Relaxed structures from a DFT study of interstitial H next to interstitial H in GaN (P63mc)

They can include metastable forms and reference structures, such as a clean host or a free molecule. Learned potentials proposed many of the starting structures, and made any amorphous part.

A periodic cell (Ga78H2N78), relaxed in r2SCAN:
158
Lattice="11.1433 -2.7573 5.1844 -1.5919 -8.2718 10.3687 6.3676 -5.5145 -10.3687" pbc="T T T"
N 7.96 -6.432 -8.416
Ga 6.369 -7.351 -7.776
N 6.369 -7.35 -5.823
N 9.551 -7.352 -5.822
N 12.734 -7.352 -5.825
N 4.774 -4.594 -5.825
Ga 6.372 -9.188 -5.183
Ga 9.552 -9.19 -5.183
Ga 4.778 -6.43 -5.183
Ga 7.96 -6.434 -5.183
Ga 11.143 -6.434 -5.185
N 6.364 -9.187 -3.23
N 9.548 -9.188 -3.23
N 12.74 -9.187 -3.231
N 15.924 -9.186 -3.231
N 4.773 -6.437 -3.23
N 7.959 -6.439 -3.23
N 11.143 -6.435 -3.232
N 3.18 -3.682 -3.231
N 6.367 -3.706 -3.239
Ga 4.776 -10.109 -2.586
Ga 7.953 -10.099 -2.589
Ga 11.144 -10.102 -2.597
Ga 14.334 -10.099 -2.59
Ga 6.365 -7.351 -2.59
Ga 9.552 -7.353 -2.591
Ga 12.736 -7.351 -2.592
Ga 15.918 -7.349 -2.593
Ga 4.769 -4.604 -2.589
Ga 7.965 -4.605 -2.59
N 6.358 -12.866 -0.638
N 4.775 -10.109 -0.634
N 7.954 -10.103 -0.637
N 11.144 -10.102 -0.641
N 14.332 -10.104 -0.637
N 3.181 -7.353 -0.635
N 6.366 -7.351 -0.637
N 9.553 -7.353 -0.638
N 12.736 -7.352 -0.639
N 4.772 -4.602 -0.637
N 7.962 -4.603 -0.637
N 11.143 -4.597 -0.64
N 3.175 -1.842 -0.642
Ga 4.769 -11.947 0.003
Ga 7.939 -11.937 0.015
Ga 11.143 -11.931 0.008
Ga 14.346 -11.937 0.016
Ga 6.364 -9.187 0.004
Ga 9.55 -9.19 0
Ga 12.738 -9.189 0
Ga 4.772 -6.437 0.004
Ga 7.961 -6.439 0.002
Ga 11.144 -6.435 0
Ga 14.326 -6.433 -0.001
Ga 3.182 -3.679 -0.001
Ga 6.367 -3.699 0.015
Ga 9.552 -3.68 0
Ga 1.587 -0.918 0
N 9.548 -14.707 1.956
N 4.774 -11.947 1.955
N 7.952 -11.945 1.964
N 11.142 -11.947 1.957
N 14.331 -11.945 1.966
N 3.182 -9.191 1.954
N 6.366 -9.189 1.956
N 9.551 -9.192 1.952
N 12.734 -9.193 1.954
N 1.593 -6.433 1.955
N 4.775 -6.435 1.956
N 7.96 -6.436 1.955
N 11.142 -6.434 1.953
N 3.185 -3.676 1.952
N 6.367 -3.685 1.964
N 9.548 -3.677 1.953
Ga 6.364 -12.867 2.596
Ga 9.547 -12.866 2.591
Ga 12.736 -12.866 2.591
Ga 4.775 -10.109 2.593
Ga 7.959 -10.107 2.595
Ga 11.142 -10.109 2.595
Ga 14.326 -10.109 2.598
Ga 3.183 -7.353 2.593
Ga 6.367 -7.352 2.595
Ga 9.552 -7.354 2.591
Ga 12.732 -7.355 2.592
Ga 1.595 -4.594 2.591
Ga 4.774 -4.596 2.595
Ga 7.96 -4.598 2.595
Ga 11.139 -4.596 2.592
Ga 3.181 -1.839 2.595
Ga 6.365 -1.842 2.591
N 14.324 -15.624 4.546
N 6.368 -12.869 4.547
N 9.551 -12.868 4.544
N 12.734 -12.867 4.545
N 1.587 -10.112 4.539
N 4.776 -10.11 4.546
N 7.965 -10.111 4.544
N 11.144 -10.11 4.547
N 3.182 -7.351 4.546
N 6.37 -7.351 4.547
N 9.555 -7.353 4.543
N 12.734 -7.354 4.545
N 1.594 -4.592 4.544
N 4.775 -4.59 4.543
N 7.961 -4.593 4.546
N 11.141 -4.595 4.545
Ga 12.732 -14.705 5.183
Ga 4.775 -11.952 5.177
Ga 7.96 -11.949 5.183
Ga 11.142 -11.949 5.182
Ga 14.324 -11.949 5.185
Ga 3.178 -9.194 5.18
Ga 6.372 -9.193 5.182
Ga 9.552 -9.191 5.185
Ga 12.734 -9.191 5.186
Ga 1.588 -6.431 5.175
Ga 4.776 -6.428 5.182
Ga 7.965 -6.432 5.177
Ga 11.144 -6.433 5.184
Ga 6.368 -3.676 5.183
Ga 9.551 -3.675 5.185
N 12.734 -14.705 7.135
N 7.961 -11.955 7.137
N 11.142 -11.948 7.135
N 3.162 -9.202 7.123
N 6.387 -9.203 7.124
N 9.557 -9.189 7.138
N 1.564 -6.419 7.129
N 4.775 -6.411 7.124
N 7.986 -6.419 7.129
N 11.149 -6.431 7.137
Ga 9.553 -12.87 7.776
Ga 12.733 -12.867 7.774
Ga 4.775 -10.159 7.764
Ga 1.583 -10.114 7.771
Ga 7.967 -10.114 7.771
Ga 11.145 -10.111 7.775
Ga -0.014 -7.352 7.778
Ga 9.564 -7.352 7.779
Ga 3.139 -7.327 7.763
Ga 6.411 -7.328 7.764
H 4.775 -8.271 8.218
H 4.774 -8.273 8.945
N 4.775 -10.151 9.749
N 7.966 -10.114 9.727
N 11.142 -10.111 9.728
N 9.56 -7.351 9.732
N 3.147 -7.332 9.749
N 6.403 -7.332 9.75
Ga 11.142 -11.949 10.367
Ga 3.167 -9.2 10.376
Ga 6.382 -9.201 10.376
Ga 9.553 -9.19 10.368
N 11.135 -11.947 12.321
N 6.366 -9.192 12.325
N 9.543 -9.189 12.322
Ga 7.957 -10.111 12.963
